Relaxed structures from a DFT study of HCl adsorbed on α-cristobalite SiO2(101) with 4.9 Si-CH3 per nm²

They can include metastable forms and reference structures, such as a clean host or a free molecule. Learned potentials proposed many of the starting structures, and made any amorphous part.

A slab (C8ClH33O56Si32), relaxed in r2SCAN+rVV10 with the first 40 atoms held:
130
Lattice="12.8567 0 0 -2.0524 12.6918 0 0 0 26" pbc="T T F"
H 7.08 2.814 5
H 3.353 5.987 5
H -0.375 9.16 5
H 8.755 12.333 5
H 1.73 0.184 5.474
H 10.859 3.357 5.474
H 7.132 6.53 5.474
H 3.405 9.703 5.474
O 5.86 1.102 6.332
O 2.133 4.275 6.332
O 11.262 7.448 6.332
O 7.535 10.621 6.332
Si 6.589 2.542 6.355
Si 2.862 5.715 6.355
Si -0.866 8.888 6.355
Si 8.264 12.061 6.355
Si 2.254 0.294 6.843
O 9.267 0.518 6.773
Si 11.383 3.467 6.843
O 5.539 3.691 6.773
Si 7.656 6.64 6.843
O 1.812 6.864 6.773
Si 3.929 9.813 6.843
O 10.941 10.037 6.773
O 0 2.816 6.898
O 9.129 5.989 6.898
O 5.402 9.162 6.898
O 1.675 12.335 6.898
Si 5.232 0.017 7.345
O 2.383 1.84 7.29
Si 1.505 3.19 7.345
O 11.512 5.013 7.29
Si 10.634 6.363 7.345
O 7.785 8.186 7.29
Si 6.907 9.536 7.345
O 4.058 11.358 7.29
O 7.806 2.577 7.414
O 4.078 5.75 7.414
O 0.351 8.923 7.414
O 9.48 12.096 7.414
Si 9.103 1.72 7.842
Si 5.376 4.892 7.84
Si 1.648 8.066 7.843
Si 10.777 11.239 7.84
O 10.408 2.673 7.865
O 6.681 5.845 7.865
O 2.954 9.017 7.866
O -0.774 12.192 7.865
O 5.272 0.64 8.839
O 1.56 3.801 8.841
O 10.674 6.982 8.839
O 6.953 10.156 8.84
O 8.89 1.124 9.323
O 5.16 4.291 9.318
O 1.441 7.477 9.335
O 10.566 10.636 9.318
Si 4.74 0.367 10.338
Si 1.026 3.547 10.34
Si 10.144 6.721 10.34
O 5.657 8.459 10.345
Si 6.415 9.884 10.337
O 1.936 11.631 10.348
O 0.245 2.138 10.388
O 9.403 5.29 10.382
O 0.013 4.743 10.732
O 11.003 0.596 10.822
Si 9.539 1.276 10.793
O 3.707 1.529 10.774
O 7.283 3.77 10.808
Si 5.818 4.447 10.783
Si 2.094 7.644 10.8
O 9.115 7.886 10.766
O -0.18 10.117 10.825
Si -1.642 10.802 10.785
O 5.383 11.049 10.763
O 3.549 6.955 10.858
O 9.696 2.828 11.227
O 5.97 6.001 11.207
O -1.481 12.358 11.197
O 2.23 9.188 11.253
O 5.954 0.397 11.409
Si 12.49 0.986 11.352
O 2.234 3.578 11.416
Si 8.766 4.156 11.352
O 11.369 6.768 11.4
Si 5.056 7.337 11.351
O 7.621 9.91 11.418
Si 1.303 10.526 11.354
O 8.569 0.526 11.84
O 4.853 3.699 11.837
Si -0.189 5.903 11.843
O 10.238 10.067 11.837
Si 3.552 2.73 11.86
O 1.118 6.895 11.872
Si 8.949 9.081 11.858
Si 5.218 12.243 11.854
C 12.413 1.513 13.118
C 8.665 4.717 13.107
C 5.034 7.918 13.097
C 1.211 11.144 13.085
H 7.833 5.415 13.22
H 4.234 8.647 13.24
H 0.405 11.876 13.158
H 11.556 2.172 13.271
H 0.45 2.048 13.44
H 9.57 5.221 13.446
H 5.972 8.394 13.385
H 2.133 11.629 13.41
C -0.393 5.216 13.536
C 3.383 2.117 13.587
H 11.69 4.448 13.55
H 1.539 7.399 13.608
C 8.806 8.442 13.578
C 5.042 11.61 13.573
H 2.567 1.405 13.704
H 8.034 7.681 13.682
H 4.226 10.895 13.675
H 12.284 0.643 13.765
H 8.479 3.866 13.766
H 4.845 7.089 13.782
H 0.995 10.329 13.778
H 4.307 1.621 13.893
H 0.538 4.759 13.877
H 9.759 7.998 13.878
H 5.964 11.11 13.878
H 3.211 2.952 14.27
H -0.665 5.99 14.256
H 8.584 9.253 14.274
H 4.863 12.433 14.268
Cl 1.78 7.747 14.841

A slab (C8ClH33O56Si32), relaxed in r2SCAN+rVV10 with the first 40 atoms held:
130
Lattice="12.8567 0 0 -2.0524 12.6918 0 0 0 26" pbc="T T F"
H 7.08 2.814 5
H 3.353 5.987 5
H -0.375 9.16 5
H 8.755 12.333 5
H 1.73 0.184 5.474
H 10.859 3.357 5.474
H 7.132 6.53 5.474
H 3.405 9.703 5.474
O 5.86 1.102 6.332
O 2.133 4.275 6.332
O 11.262 7.448 6.332
O 7.535 10.621 6.332
Si 6.589 2.542 6.355
Si 2.862 5.715 6.355
Si -0.866 8.888 6.355
Si 8.264 12.061 6.355
Si 2.254 0.294 6.843
O 9.267 0.518 6.773
Si 11.383 3.467 6.843
O 5.539 3.691 6.773
Si 7.656 6.64 6.843
O 1.812 6.864 6.773
Si 3.929 9.813 6.843
O 10.941 10.037 6.773
O 0 2.816 6.898
O 9.129 5.989 6.898
O 5.402 9.162 6.898
O 1.675 12.335 6.898
Si 5.232 0.017 7.345
O 2.383 1.84 7.29
Si 1.505 3.19 7.345
O 11.512 5.013 7.29
Si 10.634 6.363 7.345
O 7.785 8.186 7.29
Si 6.907 9.536 7.345
O 4.058 11.358 7.29
O 7.806 2.577 7.414
O 4.078 5.75 7.414
O 0.351 8.923 7.414
O 9.48 12.096 7.414
Si 9.103 1.719 7.84
Si 5.375 4.893 7.843
Si 1.648 8.066 7.84
Si 10.777 11.239 7.841
O 10.408 2.672 7.865
O 6.681 5.844 7.866
O 2.953 9.019 7.865
O -0.774 12.192 7.864
O 5.287 0.628 8.841
O 1.545 3.809 8.839
O 10.681 6.983 8.84
O 6.947 10.161 8.838
O 8.887 1.118 9.318
O 5.169 4.305 9.336
O 1.437 7.463 9.318
O 10.565 10.644 9.323
Si 4.753 0.377 10.341
Si 1.015 3.55 10.34
O 9.383 5.288 10.346
Si 10.142 6.713 10.337
O 5.663 8.46 10.347
Si 6.415 9.888 10.337
O 0.273 2.12 10.384
O 1.918 11.661 10.39
O 3.743 1.575 10.73
O 11.011 0.599 10.807
Si 9.545 1.275 10.783
Si 5.822 4.473 10.801
O -0.013 4.716 10.765
O 3.547 6.946 10.826
Si 2.086 7.631 10.785
O 9.111 7.879 10.762
O -0.179 10.116 10.822
Si -1.643 10.796 10.793
O 5.382 11.05 10.775
O 7.276 3.784 10.86
O 9.698 2.829 11.205
O 2.246 9.188 11.195
O -1.485 12.348 11.226
O 5.958 6.017 11.253
O 5.962 0.408 11.416
Si 12.493 0.985 11.352
O 2.24 3.598 11.4
Si 8.783 4.165 11.352
O 11.348 6.738 11.418
Si 5.031 7.355 11.354
O 7.628 9.917 11.408
Si 1.308 10.506 11.352
O 8.581 0.528 11.837
Si 3.539 2.733 11.843
O 1.108 6.897 11.838
O 10.243 10.048 11.841
O 4.845 3.726 11.873
Si -0.18 5.91 11.857
Si 8.945 9.072 11.854
Si 5.227 12.251 11.86
C 12.392 1.543 13.108
C 8.765 4.745 13.098
C 4.94 7.975 13.085
C 1.231 11.031 13.119
H 11.559 2.24 13.222
H 7.963 5.47 13.245
H 4.136 8.71 13.157
H 0.37 11.685 13.275
H 0.441 2.047 13.447
H 9.703 5.223 13.384
H 5.863 8.457 13.409
H 2.122 11.571 13.44
H 2.563 1.274 13.547
C 3.335 2.043 13.535
H 5.261 4.237 13.603
C -0.321 5.27 13.577
C 8.77 8.438 13.572
C 5.057 11.639 13.587
H 11.765 4.507 13.681
H 7.956 7.72 13.673
H 4.239 10.93 13.705
H 12.207 0.692 13.766
H 8.581 3.914 13.783
H 4.721 7.161 13.779
H 1.108 10.159 13.766
H 4.267 1.587 13.875
H 0.632 4.828 13.877
H 9.693 7.941 13.878
H 5.979 11.141 13.894
H 3.062 2.816 14.256
H -0.545 6.08 14.274
H 8.587 9.26 14.268
H 4.887 12.475 14.269
Cl 5.502 4.588 14.836

A slab (C8ClH33O56Si32), relaxed in r2SCAN+rVV10 with the first 40 atoms held:
130
Lattice="12.8567 0 0 -2.0524 12.6918 0 0 0 26" pbc="T T F"
H 7.08 2.814 5
H 3.353 5.987 5
H -0.375 9.16 5
H 8.755 12.333 5
H 1.73 0.184 5.474
H 10.859 3.357 5.474
H 7.132 6.53 5.474
H 3.405 9.703 5.474
O 5.86 1.102 6.332
O 2.133 4.275 6.332
O 11.262 7.448 6.332
O 7.535 10.621 6.332
Si 6.589 2.542 6.355
Si 2.862 5.715 6.355
Si -0.866 8.888 6.355
Si 8.264 12.061 6.355
Si 2.254 0.294 6.843
O 9.267 0.518 6.773
Si 11.383 3.467 6.843
O 5.539 3.691 6.773
Si 7.656 6.64 6.843
O 1.812 6.864 6.773
Si 3.929 9.813 6.843
O 10.941 10.037 6.773
O 0 2.816 6.898
O 9.129 5.989 6.898
O 5.402 9.162 6.898
O 1.675 12.335 6.898
Si 5.232 0.017 7.345
O 2.383 1.84 7.29
Si 1.505 3.19 7.345
O 11.512 5.013 7.29
Si 10.634 6.363 7.345
O 7.785 8.186 7.29
Si 6.907 9.536 7.345
O 4.058 11.358 7.29
O 7.806 2.577 7.414
O 4.078 5.75 7.414
O 0.351 8.923 7.414
O 9.48 12.096 7.414
Si 9.103 1.719 7.841
Si 5.375 4.893 7.841
Si 1.648 8.066 7.84
Si 10.778 11.239 7.841
O 10.408 2.672 7.865
O 6.68 5.846 7.865
O 2.954 9.017 7.865
O -0.774 12.191 7.865
O 5.275 0.63 8.842
O 1.549 3.806 8.841
O 10.678 6.978 8.842
O 6.952 10.155 8.841
O 8.891 1.119 9.32
O 5.166 4.296 9.323
O 1.431 7.467 9.32
O 10.567 10.638 9.322
Si 4.749 0.357 10.344
Si 1.022 3.53 10.341
Si 10.152 6.704 10.342
Si 6.425 9.879 10.34
O 0.274 2.101 10.363
O 9.401 5.276 10.367
O 5.679 8.447 10.357
O 1.949 11.62 10.373
O 11.013 0.587 10.81
Si 9.549 1.266 10.787
O 3.714 1.519 10.771
O 7.284 3.763 10.818
Si 5.819 4.439 10.791
O -0.015 4.69 10.771
O 3.554 6.934 10.801
Si 2.088 7.613 10.785
O 9.117 7.865 10.772
O -0.17 10.105 10.815
Si -1.634 10.786 10.789
O 5.385 11.034 10.775
O 9.7 2.817 11.223
O 5.969 5.991 11.233
O 2.246 9.162 11.228
O -1.48 12.337 11.225
Si 12.5 0.975 11.344
Si 8.774 4.147 11.347
Si 5.041 7.319 11.326
O 5.968 0.395 11.41
O 2.236 3.564 11.411
O 11.368 6.737 11.412
O 7.637 9.909 11.412
Si 1.316 10.492 11.352
O 8.585 0.512 11.837
O 4.852 3.688 11.841
O 1.129 6.857 11.838
O 10.255 10.036 11.839
Si 3.551 2.717 11.857
Si -0.174 5.889 11.857
Si 8.956 9.065 11.856
Si 5.229 12.238 11.857
C 12.41 1.546 13.096
C 8.691 4.714 13.101
C 4.924 7.912 13.075
H 4.143 8.677 13.109
C 1.224 11.055 13.106
H 11.589 2.257 13.207
H 7.857 5.408 13.224
H 0.404 11.768 13.217
H 0.468 2.038 13.428
H 9.599 5.223 13.424
H 5.853 8.348 13.443
H 2.138 11.543 13.446
C 3.38 2.085 13.577
C -0.343 5.259 13.578
C 8.778 8.433 13.576
C 5.056 11.61 13.578
H 2.576 1.357 13.676
H 11.707 4.535 13.68
H 4.637 7.081 13.725
H 7.983 7.694 13.666
H 4.224 10.916 13.688
H 12.215 0.702 13.761
H 8.519 3.865 13.767
H 1.026 10.209 13.768
H 4.309 1.6 13.884
H 0.586 4.77 13.881
H 9.71 7.96 13.892
H 5.971 11.092 13.875
H 3.187 2.905 14.272
H -0.529 6.081 14.273
H 8.568 9.251 14.269
H 4.899 12.434 14.278
H 4.031 8.729 15.211
Cl 3.363 9.185 16.208

A slab (C8H32O56Si32), relaxed in r2SCAN+rVV10 with the first 40 atoms held:
128
Lattice="12.8567 0 0 -2.0524 12.6918 0 0 0 26" pbc="T T F"
H 7.08 2.814 5
H 3.353 5.987 5
H -0.375 9.16 5
H 8.755 12.333 5
H 1.73 0.184 5.474
H 10.859 3.357 5.474
H 7.132 6.53 5.474
H 3.405 9.703 5.474
O 5.86 1.102 6.332
O 2.133 4.275 6.332
O 11.262 7.448 6.332
O 7.535 10.621 6.332
Si 6.589 2.542 6.355
Si 2.862 5.715 6.355
Si -0.866 8.888 6.355
Si 8.264 12.061 6.355
Si 2.254 0.294 6.843
O 9.267 0.518 6.773
Si 11.383 3.467 6.843
O 5.539 3.691 6.773
Si 7.656 6.64 6.843
O 1.812 6.864 6.773
Si 3.929 9.813 6.843
O 10.941 10.037 6.773
O 0 2.816 6.898
O 9.129 5.989 6.898
O 5.402 9.162 6.898
O 1.675 12.335 6.898
Si 5.232 0.017 7.345
O 2.383 1.84 7.29
Si 1.505 3.19 7.345
O 11.512 5.013 7.29
Si 10.634 6.363 7.345
O 7.785 8.186 7.29
Si 6.907 9.536 7.345
O 4.058 11.358 7.29
O 7.806 2.577 7.414
O 4.078 5.75 7.414
O 0.351 8.923 7.414
O 9.48 12.096 7.414
Si 9.103 1.72 7.841
Si 5.375 4.893 7.841
Si 1.648 8.066 7.841
Si 10.777 11.239 7.841
O 10.408 2.672 7.865
O 6.68 5.846 7.865
O 2.954 9.018 7.865
O -0.774 12.191 7.865
O 5.276 0.633 8.842
O 1.549 3.805 8.841
O 10.678 6.98 8.841
O 6.95 10.151 8.842
O 8.89 1.121 9.321
O 5.165 4.294 9.322
O 1.437 7.468 9.322
O 10.566 10.64 9.322
Si 4.743 0.364 10.341
Si 1.016 3.538 10.34
Si 10.144 6.71 10.34
Si 6.418 9.884 10.341
O 0.26 2.113 10.37
O 9.389 5.285 10.364
O 5.661 8.459 10.369
O 1.937 11.63 10.364
O 11.005 0.59 10.82
Si 9.543 1.274 10.789
O 3.711 1.53 10.767
O 7.278 3.765 10.823
Si 5.816 4.447 10.79
O -0.015 4.706 10.762
O 3.55 6.937 10.824
Si 2.087 7.621 10.791
O 9.113 7.877 10.764
O -0.176 10.111 10.821
Si -1.639 10.793 10.79
O 5.388 11.052 10.764
O 9.699 2.827 11.219
O 5.97 6 11.222
O 2.243 9.173 11.224
O -1.485 12.346 11.221
Si 12.492 0.98 11.348
Si 8.768 4.154 11.346
Si 5.039 7.327 11.349
Si 1.313 10.501 11.346
O 5.955 0.396 11.415
O 2.229 3.571 11.413
O 11.356 6.741 11.415
O 7.631 9.916 11.414
O 8.572 0.531 11.841
O 4.846 3.7 11.841
O 1.115 6.876 11.842
O 10.248 10.046 11.841
Si 3.548 2.727 11.854
Si -0.18 5.899 11.853
Si 8.95 9.072 11.853
Si 5.223 12.246 11.854
C 12.407 1.542 13.104
C 8.691 4.721 13.1
C 4.958 7.892 13.104
C 1.229 11.076 13.097
H 11.552 2.208 13.235
H 7.874 5.436 13.217
H 4.117 8.577 13.23
H 0.436 11.819 13.199
H 0.444 2.083 13.419
H 9.61 5.208 13.427
H 5.862 8.412 13.423
H 2.16 11.531 13.437
C 3.375 2.095 13.575
C -0.348 5.255 13.57
C 8.78 8.434 13.572
C 5.059 11.607 13.573
H 2.551 1.391 13.68
H 11.723 4.504 13.656
H 7.971 7.711 13.67
H 4.271 10.86 13.665
H 12.271 0.687 13.769
H 8.495 3.876 13.763
H 4.799 7.041 13.77
H 0.994 10.24 13.76
H 4.294 1.584 13.873
H 0.592 4.793 13.88
H 9.708 7.942 13.874
H 5.999 11.143 13.88
H 3.211 2.921 14.271
H -0.569 6.065 14.268
H 8.594 9.254 14.27
H 4.845 12.421 14.268
